Relaxed surfaces of NaLi15O8 (F-43m)

Miller indices refer to the conventional cell with roughly a = 9.3 Å. A slab's termination, or an adsorbate's site, needn't be the most stable one. Unless it was free, the lattice is the bulk crystal's, which may come from another functional.

A (111) slab (30 Li, 2 Na and 16 O atoms), relaxed in r2SCAN with the first 24 atoms held:
48
Lattice="6.5848 0 0 -3.2924 5.7026 0 0 0 24.2288" pbc="T T F"
Li 0 1.948 10.065
Li 3.292 1.901 10.098
Li -1.605 4.729 10.065
Li 1.605 4.729 10.065
O 1.732 1 10.735
O 4.853 1 10.735
O 3.292 3.703 10.735
O 0 3.802 10.759
Na 0 0 11.442
Li 3.292 0.035 11.417
Li 1.677 2.834 11.417
Li 4.908 2.834 11.417
Li 1.687 0.974 12.82
Li 4.898 0.974 12.82
Li 0 3.802 12.786
Li 3.292 3.755 12.82
O 3.292 0.011 13.462
O 1.655 2.846 13.462
O 4.929 2.846 13.462
O 0 0 13.563
Li 3.292 1.901 14.131
Li 0 1.865 14.156
Li -1.677 4.77 14.156
Li 1.677 4.77 14.156
Li 0 0 7.532
Li 3.292 0.008 7.489
Li 1.653 2.847 7.489
Li 4.932 2.847 7.489
O 0 1.905 8.12
O 3.292 1.901 8.071
O -1.643 4.75 8.12
O 1.643 4.75 8.12
Li 0 3.802 8.745
Li 1.673 0.966 8.78
Li 4.912 0.966 8.78
Li 3.292 3.771 8.78
Li 0 0 15.481
Li -1.587 2.885 15.453
Li 1.587 2.885 15.453
Li 0 5.634 15.453
O 0 1.846 16.116
O 3.292 1.901 16.118
O -1.693 4.779 16.116
O 1.693 4.779 16.116
Li 1.645 0.95 16.656
Li 4.94 0.95 16.656
Li 3.292 3.803 16.656
Na 0 3.802 17.263

A (110) slab (60 Li, 4 Na and 32 O atoms), relaxed in r2SCAN:
96
Lattice="6.5848 0 0 0 9.3123 0 0 0 27.9711" pbc="T T F"
Li 1.67 2.454 7.531
Li 4.914 2.454 7.531
Li 1.652 4.632 7.545
Li 4.932 4.632 7.545
O 0 3.483 7.617
O 3.292 3.553 7.585
Na 0 9.215 8.48
Li 3.292 0.21 9.145
O 1.701 1.23 9.072
O 4.884 1.23 9.072
Li 0 2.291 9.137
Li 3.292 2.38 9.086
Li 0 4.531 9.135
Li 3.292 4.583 9.149
O 1.647 5.779 9.156
O 4.938 5.779 9.156
Li 3.292 6.789 9.153
Li 0 6.69 9.27
Li 1.542 0.021 10.59
Li 5.043 0.021 10.59
O 0 8.11 10.606
O 3.292 8.157 10.597
Li 1.667 2.331 10.714
Li 4.918 2.331 10.714
O 3.292 3.412 10.692
Li 1.601 4.653 10.736
Li 4.984 4.653 10.736
Li 1.651 7.016 10.716
Li 4.934 7.016 10.716
O 0 3.489 10.788
Li 3.292 0.017 12.197
O 1.647 1.153 12.324
O 4.938 1.153 12.324
Li 3.292 2.271 12.35
O 1.561 5.912 12.341
O 5.024 5.912 12.341
Li 0 7.003 12.291
Li 3.292 7.054 12.336
Li 0 9.3 12.306
Li 0 2.339 12.372
Li 0 4.71 12.389
Na 3.292 4.675 12.407
O 0 8.101 13.841
Li 1.71 0 13.877
Li 4.875 0 13.877
Li 1.607 6.993 13.937
Li 4.978 6.993 13.937
O 3.292 8.163 13.931
Li 1.686 2.337 14.034
Li 4.899 2.337 14.034
O 0 3.507 14.04
O 3.292 3.444 14.13
Li 1.583 4.656 14.094
Li 5.002 4.656 14.094
Na 0 0.019 15.564
Li 3.292 0.054 15.582
O 1.731 1.255 15.63
O 4.853 1.255 15.63
Li 0 2.398 15.635
O 1.645 5.809 15.647
O 4.939 5.809 15.647
Li 0 6.927 15.622
Li 3.292 6.995 15.599
Li 3.292 2.347 15.68
Li 3.292 4.644 15.665
Li 0 4.673 15.774
O 3.292 8.145 17.183
Li 1.691 9.309 17.235
Li 4.894 9.309 17.235
Li 1.641 2.36 17.255
Li 4.944 2.36 17.255
Li 1.625 6.987 17.257
Li 4.959 6.987 17.257
O 0 8.068 17.279
O 0 3.501 17.374
O 3.292 3.454 17.365
Li 1.751 4.677 17.381
Li 4.834 4.677 17.381
Li 3.292 2.034 18.701
O 1.645 1.123 18.815
O 4.939 1.123 18.815
Li 0 2.133 18.818
Li 0 4.866 18.826
Li 3.292 6.947 18.834
Li 0 9.239 18.822
Li 3.292 9.187 18.836
O 1.591 5.886 18.899
O 4.993 5.886 18.899
Li 0 7.036 18.885
Na 3.292 4.559 19.491
Li 1.622 7.11 20.44
Li 4.963 7.11 20.44
O 3.292 8.14 20.354
O 0 8.209 20.387
Li 1.64 9.288 20.426
Li 4.945 9.288 20.426

A (331) slab (75 Li, 5 Na and 40 O atoms), relaxed in r2SCAN with the first 52 atoms held:
120
Lattice="6.5848 0 0 3.2924 14.3512 0 0 0 27.0347" pbc="T T F"
Li 3.292 6 11.119
Li 6.585 6.043 11.109
Li 3.292 3.777 11.643
Li 6.585 3.833 11.63
Li 4.898 10.962 11.683
Li 8.272 10.962 11.683
O 1.732 2.703 11.896
O 4.853 2.703 11.896
O 3.292 9.828 11.918
O 6.585 9.78 12.007
Na 6.585 1.511 12.177
Li 3.292 1.553 12.167
Li 4.969 8.693 12.207
Li 8.2 8.693 12.207
Li 1.605 6.411 12.672
Li 4.979 6.411 12.672
Li 3.292 13.54 12.725
Li 6.585 13.596 12.711
O 3.292 5.209 12.909
O 6.585 5.291 12.968
O 4.929 12.456 12.98
O 8.24 12.456 12.98
Li 1.677 4.147 13.216
Li 4.908 4.147 13.216
Li 3.292 11.33 13.245
Li 6.585 11.288 13.255
Li 1.687 1.898 13.819
Li 4.898 1.898 13.819
Li 3.292 9.12 13.766
Li 6.585 9.064 13.779
O 5.024 7.99 14.033
O 8.145 7.99 14.033
O 6.585 0.716 14.144
O 3.292 0.764 14.054
Na 3.292 6.798 14.314
Li 6.585 6.84 14.304
Li 4.908 13.981 14.343
Li 8.262 13.981 14.343
Li 6.585 4.532 14.848
Li 4.898 11.698 14.808
Li 8.272 11.698 14.808
Li 3.292 4.476 14.861
O 6.585 10.496 15.045
O 1.655 3.393 15.116
O 4.929 3.393 15.116
O 3.292 10.579 15.104
Li 6.585 2.224 15.392
Li 3.292 2.266 15.382
Li 4.969 9.435 15.352
Li 8.2 9.435 15.352
Li 0 0 15.916
Li 3.292 0.056 15.903
Li 1.638 0.457 7.501
Li 4.947 0.457 7.501
O 6.585 13.708 7.849
O 3.292 13.751 7.79
Li 4.921 12.672 7.997
Li 8.248 12.672 7.997
Li 3.292 3.037 8.539
Li 6.585 3.029 8.572
O 1.651 1.96 8.803
O 4.934 1.96 8.803
Li 3.292 0.807 9.033
Li 6.585 0.803 9.05
Li 3.292 12.949 9.51
Li 1.649 5.629 9.572
Li 4.936 5.629 9.572
Li 6.585 12.919 9.591
Na 6.585 10.449 9.672
O 3.292 4.586 9.782
O 6.585 4.574 9.828
O 4.867 11.8 9.802
O 8.302 11.8 9.802
Li 1.675 3.415 10.087
Li 4.91 3.415 10.087
Li 3.292 10.85 10.055
Li 1.698 1.136 10.574
Li 4.887 1.136 10.574
Li 3.292 8.194 10.728
Li 6.585 8.147 10.831
O 3.292 14.277 10.821
O 3.292 0.03 10.912
O 4.945 7.18 10.891
O 8.225 7.18 10.891
Li 4.914 13.229 11.115
Li 8.256 13.229 11.115
Li 4.984 7.126 15.914
Li 8.185 7.126 15.914
O 6.585 5.999 16.123
O 3.292 5.94 16.248
O 4.869 13.265 16.16
O 8.301 13.265 16.16
Li 3.292 12.242 16.337
Li 1.671 4.874 16.452
Li 4.914 4.874 16.452
Li 6.585 9.431 16.845
Na 6.585 12.049 16.811
Li 3.292 9.552 16.903
Li 1.583 2.665 16.985
Li 5.002 2.665 16.985
O 3.292 1.49 17.219
O 6.585 1.455 17.204
O 4.938 8.602 17.165
O 8.232 8.602 17.165
Li 1.624 0.428 17.387
Li 4.961 0.428 17.387
Li 6.585 7.349 17.495
Li 3.292 7.401 17.477
Li 6.585 5.126 18.015
Li 3.292 5.225 18.034
O 1.699 4.124 18.284
O 4.886 4.124 18.284
Li 3.292 3.034 18.44
Na 6.585 2.807 19.031
Li 4.934 7.8 19.022
Li 8.236 7.8 19.022
O 3.292 6.744 19.221
O 6.585 6.679 19.201
Li 1.665 5.661 19.513
Li 4.92 5.661 19.513
